Relaxed surfaces of YPtAl (Pnma)

Miller indices refer to the conventional cell with roughly a = 6.9 Å, b = 4.4 Å, c = 7.7 Å. A slab's termination, or an adsorbate's site, needn't be the most stable one. Unless it was free, the lattice is the bulk crystal's, which may come from another functional.

A (101) slab (8 Al, 8 Pt and 8 Y atoms), relaxed in r2SCAN:
24
Lattice="4.4188 0 0 0 10.3501 0 0 0 23.9832" pbc="T T F"
Y 3.314 9.752 7.721
Y 1.105 4.817 7.941
Pt 1.105 7.662 7.957
Al 3.314 2.517 8.332
Pt 1.105 1.203 8.744
Al 3.314 6.942 8.925
Pt 3.314 4.543 9.887
Al 1.105 9.203 9.896
Al 1.105 3.153 10.517
Y 3.314 0.95 10.892
Pt 3.314 8.438 11.116
Y 1.105 6.349 11.19
Y 3.314 4.001 12.793
Pt 1.105 1.912 12.867
Y 1.105 9.4 13.091
Al 3.314 7.198 13.466
Al 3.314 1.147 14.087
Pt 1.105 5.807 14.096
Al 1.105 3.408 15.058
Pt 3.314 9.147 15.239
Al 1.105 7.833 15.651
Pt 3.314 2.688 16.026
Y 3.314 5.533 16.042
Y 1.105 0.598 16.262

A (210) slab (16 Al, 16 Pt and 16 Y atoms), relaxed in r2SCAN:
48
Lattice="7.701 0 0 0 11.2215 0 0 0 25.1099" pbc="T T F"
Pt 0.981 0.43 7.983
Y 2.395 2.946 7.97
Pt 2.87 6.041 7.983
Y 1.456 8.557 7.97
Al 0.468 5.419 8.438
Al 3.382 11.03 8.438
Al 7.085 2.409 8.558
Al 4.467 8.02 8.558
Y 5.258 4.939 9.021
Y 6.293 10.55 9.021
Pt 4.682 1.885 9.279
Pt 6.87 7.495 9.279
Pt 0.891 3.785 10.391
Pt 2.959 9.395 10.391
Y 1.392 0.776 10.691
Y 2.459 6.386 10.691
Al 3.343 3.233 11.055
Al 0.507 8.844 11.055
Al 4.36 0.253 11.302
Al 7.192 5.864 11.302
Y 6.269 2.735 11.736
Y 5.283 8.346 11.736
Pt 4.711 5.297 12.002
Pt 6.841 10.908 12.002
Pt 2.99 1.663 13.108
Pt 0.86 7.274 13.108
Y 1.432 4.225 13.374
Y 2.418 9.836 13.374
Al 0.509 1.096 13.808
Al 3.341 6.707 13.808
Al 4.358 3.727 14.055
Al 7.194 9.338 14.055
Y 5.242 0.574 14.419
Y 6.309 6.184 14.419
Pt 6.81 3.176 14.719
Pt 4.742 8.786 14.719
Pt 3.019 5.076 15.831
Pt 0.831 10.686 15.831
Y 2.443 2.021 16.089
Y 1.408 7.632 16.089
Al 0.616 4.551 16.551
Al 3.234 10.162 16.551
Al 7.233 1.541 16.672
Al 4.319 7.152 16.672
Pt 4.831 0.92 17.127
Y 5.306 4.014 17.14
Pt 6.72 6.53 17.127
Y 6.245 9.625 17.14

A (100) slab (8 Al, 8 Pt and 8 Y atoms), relaxed in r2SCAN:
24
Lattice="4.4188 0 0 0 7.701 0 0 0 28.7621" pbc="T T F"
Y 1.105 6.295 7.862
Al 1.105 3.293 8.626
Pt 3.314 4.812 8.981
Pt 1.105 0.873 9.468
Al 3.314 7.226 9.889
Y 3.314 2.447 10.682
Y 1.105 5.29 11.129
Al 1.105 0.526 11.987
Pt 3.314 6.839 12.463
Pt 1.105 2.995 12.813
Al 3.314 4.363 13.378
Y 3.314 1.419 14.19
Y 1.105 6.282 14.572
Al 1.105 3.338 15.384
Pt 3.314 4.706 15.949
Pt 1.105 0.862 16.299
Al 3.314 7.175 16.775
Y 3.314 2.411 17.633
Y 1.105 5.254 18.08
Al 1.105 0.475 18.873
Pt 3.314 6.828 19.294
Pt 1.105 2.889 19.781
Al 3.314 4.408 20.136
Y 3.314 1.406 20.9

A (112) slab (16 Al, 16 Pt and 16 Y atoms), relaxed in r2SCAN:
48
Lattice="8.2064 0 0 -3.4477 10.7128 0 0 0 24.7541" pbc="T T F"
Al 1.534 7.52 7.81
Pt 2.734 2.857 8
Y 5.024 4.742 7.989
Pt -0.206 5.644 8.046
Y 3.665 9.91 8.11
Al 2.245 0.378 8.337
Al 4.925 1.567 8.346
Y -0.208 2.773 8.573
Y -1.556 7.936 8.709
Pt 3.743 7.131 8.957
Pt 0.873 9.784 8.951
Al 2.038 5.043 9.066
Pt 0.45 0.342 10.254
Al -0.88 5.231 10.385
Pt 5.728 3.199 10.511
Y 2.803 2.324 10.676
Y 1.38 7.481 10.876
Al 4.486 8.6 10.93
Al -0.798 9.858 11.031
Y 5.748 0.247 11.206
Y 4.268 5.475 11.491
Pt 1.3 4.61 11.641
Al -0.294 2.488 11.733
Pt -1.582 7.381 11.693
Al 5.052 2.689 13.022
Pt 3.458 0.566 13.113
Pt 2.893 8.508 13.061
Y -2.957 10.415 13.263
Y -0.989 4.93 13.548
Al 2.109 6.031 13.723
Al 5.031 7.29 13.824
Y -0.069 8.409 13.878
Y 1.955 2.853 14.078
Pt 7.238 1.978 14.244
Al 2.191 10.658 14.369
Pt 4.309 4.835 14.5
Al 2.72 0.134 15.689
Pt 0.437 6.106 15.803
Pt -2.432 8.759 15.797
Y 2.867 7.954 16.045
Y 4.966 2.404 16.181
Al -0.166 3.61 16.408
Al 2.513 4.799 16.417
Y 5.853 5.98 16.644
Pt 1.517 10.245 16.708
Y 7.941 0.435 16.765
Pt 2.024 2.32 16.754
Al -0.223 8.37 16.944
